Relaxed structures from a DFT study of a neutral Si atom on Al's site in clean AlN(11-20)

They can include metastable forms, forms that only their symmetry keeps from distorting, and reference structures, such as a clean host or a free molecule. Many lattices were held, and may come from another functional. Learned potentials proposed many of the starting structures, and made any amorphous part.

A slab (63 Al, 16 H, 64 N and 1 Si atoms, net moment 1 μB), relaxed in r2SCAN+rVV10 with the first 32 atoms held:
144
Lattice="10.7519 0 0 0 9.9456 0 0 0 25" pbc="T T F"
H 1.041 1.994 6
H 6.417 1.994 6
H 4.335 4.48 6
H 9.71 4.48 6
H 1.041 6.966 6
H 6.417 6.966 6
H 4.335 9.453 6
H 9.71 9.453 6
H 4.064 2.213 6.469
H 9.44 2.213 6.469
H 1.312 4.699 6.469
H 6.688 4.699 6.469
H 4.064 7.186 6.469
H 9.44 7.186 6.469
H 1.312 9.672 6.469
H 6.688 9.672 6.469
Al 3.584 0 7.3
Al 8.96 0 7.3
N 3.584 1.898 7.3
N 8.96 1.898 7.3
Al 1.792 2.486 7.3
Al 7.168 2.486 7.3
N 1.792 4.385 7.3
N 7.168 4.385 7.3
Al 3.584 4.973 7.3
Al 8.96 4.973 7.3
N 3.584 6.871 7.3
N 8.96 6.871 7.3
Al 1.792 7.459 7.3
Al 7.168 7.459 7.3
N 1.792 9.357 7.3
N 7.168 9.357 7.3
Al 0.873 0.024 8.843
Al 6.25 0.022 8.844
Al 4.503 2.504 8.842
Al 9.879 2.504 8.844
Al 0.872 4.992 8.847
Al 6.234 5 8.836
Al 4.503 7.488 8.838
Al 9.883 7.483 8.84
N 0.911 1.914 8.861
N 6.292 1.919 8.867
N 4.469 4.392 8.858
N 9.826 4.395 8.87
N 0.91 6.879 8.859
N 6.284 6.877 8.86
N 4.469 9.374 8.859
N 9.841 9.371 8.861
Al 3.58 0.009 10.408
Al 8.952 0.008 10.408
N 3.598 1.914 10.388
N 8.957 1.912 10.381
Al 1.801 2.493 10.41
Al 7.171 2.48 10.42
N 1.805 4.392 10.385
Al 3.586 4.99 10.392
Al 8.964 4.991 10.422
N 3.594 6.877 10.376
N 8.964 6.877 10.38
Al 1.798 7.472 10.404
Al 7.184 7.459 10.393
N 7.158 9.348 10.385
N 1.791 9.368 10.378
N 7.111 4.422 10.468
Al 0.895 0 11.947
N 0.898 1.897 11.939
N 6.276 1.882 11.938
N 4.589 4.414 11.932
N 9.858 4.38 11.937
Al 0.9 4.975 11.947
Si 6.272 4.98 11.947
N 6.274 6.761 11.931
N 0.899 6.871 11.935
Al 4.469 7.449 11.946
Al 9.865 7.466 11.948
N 4.489 9.337 11.936
N 9.854 9.36 11.938
Al 6.27 9.94 11.948
Al 4.499 2.47 11.951
Al 9.862 2.482 11.951
N 7.115 4.404 13.38
N 3.592 1.89 13.472
N 8.95 1.891 13.48
Al 1.798 2.471 13.506
Al 7.162 2.464 13.5
N 1.815 4.37 13.463
Al 3.595 4.969 13.526
Al 8.965 4.966 13.496
N 3.588 6.855 13.474
N 8.959 6.854 13.472
Al 1.794 7.449 13.505
Al 7.178 7.434 13.521
N 1.796 9.346 13.477
N 7.164 9.322 13.466
Al 3.586 9.932 13.508
Al 8.955 9.932 13.507
N 0.904 1.882 15.034
N 6.285 1.878 15.023
Al 9.858 2.464 15.049
N 4.48 4.355 15.025
N 9.845 4.362 15.016
Al 0.897 4.946 15.034
N 0.901 6.847 15.027
N 6.275 6.843 15.019
Al 4.488 7.442 15.045
Al 9.861 7.436 15.043
N 4.473 9.341 15.034
N 9.846 9.337 15.032
Al 0.889 9.928 15.037
Al 6.269 9.922 15.041
Al 4.49 2.46 15.051
Al 6.254 4.955 15.086
N 8.963 1.85 16.597
N 3.586 1.858 16.594
N 1.815 4.347 16.572
N 7.178 4.339 16.563
N 3.573 6.827 16.568
N 8.961 6.826 16.582
Al 1.805 7.423 16.637
N 1.787 9.317 16.58
N 7.17 9.299 16.571
Al 1.812 2.454 16.652
Al 7.181 2.462 16.66
Al 3.611 4.935 16.659
Al 8.935 4.929 16.652
Al 7.168 7.398 16.652
Al 3.568 9.91 16.654
Al 8.939 9.902 16.651
Al 0.772 5.037 17.948
Al 0.738 0.049 17.961
Al 6.096 0.006 17.956
Al 10.012 2.547 17.973
Al 4.652 2.569 17.977
Al 4.633 7.483 17.955
Al 10 7.5 17.972
N 0.895 1.817 18.118
N 6.252 1.769 18.083
N 4.51 4.332 18.114
N 9.901 4.314 18.089
N 0.9 6.807 18.114
N 6.263 6.809 18.1
N 4.449 9.255 18.121
N 9.856 9.273 18.118
Al 6.266 4.972 18.275

A slab (63 Al, 16 H, 64 N and 1 Si atoms, net moment 1 μB), relaxed in r2SCAN+rVV10 with the first 32 atoms held:
144
Lattice="10.7519 0 0 0 9.9456 0 0 0 25" pbc="T T F"
H 1.041 1.994 6
H 6.417 1.994 6
H 4.335 4.48 6
H 9.71 4.48 6
H 1.041 6.966 6
H 6.417 6.966 6
H 4.335 9.453 6
H 9.71 9.453 6
H 4.064 2.213 6.469
H 9.44 2.213 6.469
H 1.312 4.699 6.469
H 6.688 4.699 6.469
H 4.064 7.186 6.469
H 9.44 7.186 6.469
H 1.312 9.672 6.469
H 6.688 9.672 6.469
Al 3.584 0 7.3
Al 8.96 0 7.3
N 3.584 1.898 7.3
N 8.96 1.898 7.3
Al 1.792 2.486 7.3
Al 7.168 2.486 7.3
N 1.792 4.385 7.3
N 7.168 4.385 7.3
Al 3.584 4.973 7.3
Al 8.96 4.973 7.3
N 3.584 6.871 7.3
N 8.96 6.871 7.3
Al 1.792 7.459 7.3
Al 7.168 7.459 7.3
N 1.792 9.357 7.3
N 7.168 9.357 7.3
Al 0.873 0.024 8.845
Al 6.249 0.022 8.844
Al 4.503 2.503 8.842
Al 9.88 2.504 8.843
Al 0.872 4.992 8.847
Al 6.233 5 8.835
Al 4.502 7.489 8.839
Al 9.884 7.484 8.84
N 0.911 1.914 8.861
N 6.291 1.919 8.865
N 4.469 4.392 8.858
N 9.826 4.395 8.869
N 0.91 6.879 8.86
N 6.284 6.877 8.86
N 4.469 9.374 8.86
N 9.841 9.371 8.861
Al 3.58 0.009 10.411
Al 8.953 0.008 10.408
N 3.598 1.914 10.388
N 8.956 1.912 10.379
Al 1.801 2.492 10.411
Al 7.171 2.479 10.418
N 1.805 4.392 10.386
Al 3.586 4.99 10.391
Al 8.964 4.992 10.419
N 3.594 6.876 10.377
N 8.964 6.877 10.38
Al 1.798 7.472 10.406
Al 7.184 7.46 10.393
N 7.158 9.348 10.386
N 1.791 9.368 10.38
N 7.111 4.422 10.467
N 0.898 1.896 11.939
N 6.275 1.881 11.934
Al 9.863 2.48 11.947
N 4.589 4.414 11.93
N 9.858 4.38 11.934
Al 0.9 4.975 11.947
Si 6.27 4.98 11.941
N 6.275 6.761 11.934
N 0.9 6.871 11.938
Al 4.467 7.45 11.949
Al 9.866 7.467 11.946
N 4.488 9.337 11.939
N 9.854 9.361 11.939
Al 6.268 9.939 11.949
Al 0.897 0 11.952
Al 4.497 2.468 11.955
N 7.115 4.402 13.375
N 3.593 1.893 13.475
N 8.946 1.892 13.472
Al 1.799 2.467 13.511
Al 7.157 2.455 13.495
N 1.81 4.369 13.465
Al 3.589 4.964 13.522
Al 8.968 4.968 13.486
N 3.588 6.851 13.476
N 8.959 6.855 13.471
Al 1.796 7.449 13.51
Al 7.179 7.439 13.521
N 1.796 9.345 13.483
N 7.164 9.325 13.47
Al 3.586 9.938 13.515
Al 8.956 9.933 13.508
N 0.896 1.88 15.031
N 6.276 1.878 15.014
Al 9.855 2.458 15.039
N 4.474 4.353 15.021
N 9.839 4.362 15.01
Al 0.896 4.944 15.036
Al 6.241 4.957 15.037
N 0.906 6.845 15.033
N 6.277 6.847 15.027
Al 4.48 7.444 15.049
Al 9.869 7.442 15.037
N 4.471 9.336 15.035
N 9.848 9.339 15.033
Al 6.261 9.922 15.046
Al 4.476 2.453 15.087
Al 0.896 9.928 15.052
N 7.18 4.338 16.534
N 3.578 1.854 16.599
N 8.935 1.86 16.573
Al 7.14 2.445 16.646
N 1.788 4.337 16.581
Al 8.946 4.938 16.625
N 3.582 6.811 16.576
N 8.964 6.83 16.573
Al 7.186 7.425 16.65
N 1.789 9.309 16.603
N 7.166 9.317 16.588
Al 1.816 2.437 16.662
Al 3.583 4.91 16.654
Al 1.814 7.415 16.654
Al 3.574 9.921 16.673
Al 8.94 9.913 16.651
Al 6.126 4.991 17.94
Al 0.737 0.06 17.98
Al 6.103 0.084 17.977
Al 9.974 2.549 17.95
Al 0.748 5.011 17.97
Al 4.661 7.459 17.961
Al 10.012 7.505 17.959
N 0.844 1.828 18.1
N 6.248 1.849 18.109
N 4.495 4.326 18.1
N 9.845 4.321 18.102
N 0.892 6.783 18.118
N 6.31 6.762 18.112
N 4.508 9.222 18.092
N 9.854 9.272 18.118
Al 4.49 2.488 18.28
